Relaxed structures: I4/mcm Co2B(101) on Fm-3m Au(110)

3 cells of Co2B(101) on 4 of Au(110), with [1-1-1] along [001]; the film is strained by +3.4% and −3.4% in the plane and +0.0% along its normal. The learned potential PET-MAD placed the film on the substrate, for up to three pairs of terminations. DFT then relaxed up to 6 Å on each side of the interface, with the rest of the substrate held and the rest of the film rigid, and the same atoms of each slab alone.

The interface (32 Au, 21 B and 42 Co atoms), relaxed in r2SCAN+rVV10:
95
Lattice="0 4.1116 0 -11.6294 0 0 0 0 35.84" pbc="T T F"
Au -10.17 2.052 6.904
Au -7.262 2.052 6.904
Au -4.355 2.052 6.904
Au -1.448 2.052 6.904
Au -11.625 4.108 8.163
Au -8.717 4.108 8.163
Au -5.81 4.108 8.163
Au -2.903 4.108 8.163
Au -10.172 2.054 9.747
Au -7.264 2.054 9.747
Au -4.357 2.054 9.747
Au -1.45 2.054 9.747
Au -11.628 0.001 11.161
Au -8.72 0.001 11.161
Au -5.813 0.001 11.161
Au -2.906 0.001 11.161
Au -7.294 2.044 12.616
Au -4.337 2.075 12.603
Au -1.448 2.075 12.643
Au -10.196 2.025 12.685
Au -5.829 4.109 14.021
Au -2.882 0.096 14.127
Au -8.751 4.027 14.07
Au -11.61 4.079 14.124
Au -7.228 1.884 15.532
Au -4.394 2.204 15.471
Au -1.417 2.191 15.566
Au -10.236 1.707 15.796
Au -8.621 3.78 16.859
Au -2.973 0.496 16.995
Au -5.806 4.041 16.99
Au -11.552 3.623 17.377
Co -5.936 1.982 18.73
Co -9.759 0.751 18.829
Co -2.069 3.183 18.813
B -2.546 1.217 19.078
B -10.233 2.754 19.078
B -6.431 4.044 19.111
Co -0.423 1.484 19.223
Co -4.33 0.064 19.258
Co -8.199 2.869 19.29
Co -7.699 0.857 20.372
Co -3.834 2.171 20.37
Co -11.59 3.595 20.355
B -5.638 1.013 20.549
B -1.75 2.35 20.61
B -9.499 3.818 20.576
Co -2.233 0.315 20.881
Co -9.973 1.764 20.922
Co -6.098 3.067 20.883
Co -4.301 0.195 21.965
Co -0.419 1.563 21.964
Co -8.16 2.956 21.977
B -0.884 3.605 22.246
B -8.632 0.882 22.258
B -4.756 2.244 22.262
Co -6.56 1.095 22.49
Co -2.688 2.458 22.496
Co -10.441 3.842 22.484
Co -2.144 0.468 23.577
Co -9.897 1.838 23.577
Co -6.021 3.209 23.577
B -0.071 0.673 23.838
B -7.824 2.044 23.838
B -3.947 3.414 23.838
Co -4.444 1.326 24.1
Co -0.568 2.696 24.1
Co -8.321 4.067 24.1
Co -6.498 1.192 25.182
Co -2.622 2.562 25.182
Co -10.375 3.933 25.182
B -3.119 0.474 25.444
B -10.872 1.844 25.444
B -6.996 3.215 25.444
Co -1.046 0.679 25.706
Co -8.799 2.05 25.706
Co -4.922 3.421 25.706
Co -8.241 0.069 26.788
Co -4.364 1.439 26.788
Co -0.488 2.81 26.788
B -6.168 0.274 27.05
B -2.291 1.645 27.05
B -10.044 3.015 27.05
Co -10.541 0.927 27.311
Co -6.665 2.298 27.311
Co -2.788 3.668 27.311
Co -0.966 0.792 28.393
Co -8.719 2.163 28.393
Co -4.842 3.534 28.393
B -9.216 0.075 28.655
B -5.34 1.445 28.655
B -1.463 2.816 28.655
Co -7.143 0.28 28.917
Co -3.266 1.651 28.917
Co -11.019 3.021 28.917

The strained slab of I4/mcm Co2B(101) alone (21 B and 42 Co atoms), relaxed in r2SCAN+rVV10:
63
Lattice="0 4.1116 0 -11.6294 0 0 0 0 24" pbc="T T F"
Co -9.826 0.619 6.978
Co -5.95 1.99 6.978
Co -2.073 3.36 6.979
B -2.504 1.312 7.249
B -10.256 2.683 7.249
B -6.38 4.054 7.249
Co -4.329 0.103 7.427
Co -0.452 1.473 7.427
Co -8.205 2.844 7.426
Co -7.703 0.828 8.507
Co -3.826 2.199 8.507
Co -11.579 3.569 8.507
B -5.623 1.033 8.754
B -1.747 2.403 8.754
B -9.5 3.774 8.754
Co -2.225 0.349 9.07
Co -9.978 1.72 9.07
Co -6.101 3.09 9.069
Co -4.287 0.19 10.134
Co -0.41 1.56 10.134
Co -8.163 2.931 10.134
B -8.63 0.857 10.404
B -4.754 2.228 10.404
B -0.878 3.598 10.404
Co -6.564 1.084 10.647
Co -2.687 2.454 10.647
Co -10.44 3.825 10.647
Co -2.138 0.456 11.738
Co -9.89 1.826 11.738
Co -6.014 3.197 11.738
B -0.064 0.662 12
B -7.817 2.032 12
B -3.941 3.403 12
Co -4.438 1.314 12.262
Co -0.561 2.685 12.262
Co -8.314 4.055 12.262
Co -6.492 1.18 13.344
Co -2.616 2.55 13.344
Co -10.368 3.921 13.344
B -3.113 0.462 13.606
B -10.866 1.833 13.606
B -6.989 3.203 13.606
Co -1.04 0.668 13.867
Co -8.792 2.038 13.867
Co -4.916 3.409 13.867
Co -8.235 0.057 14.949
Co -4.358 1.427 14.949
Co -0.481 2.798 14.949
B -6.161 0.263 15.211
B -2.285 1.633 15.211
B -10.038 3.004 15.211
Co -10.535 0.915 15.473
Co -6.658 2.286 15.473
Co -2.782 3.656 15.473
Co -0.959 0.781 16.555
Co -8.713 2.151 16.555
Co -4.836 3.522 16.555
B -9.21 0.063 16.817
B -5.333 1.434 16.817
B -1.457 2.804 16.817
Co -7.136 0.269 17.079
Co -3.26 1.639 17.079
Co -11.013 3.01 17.079
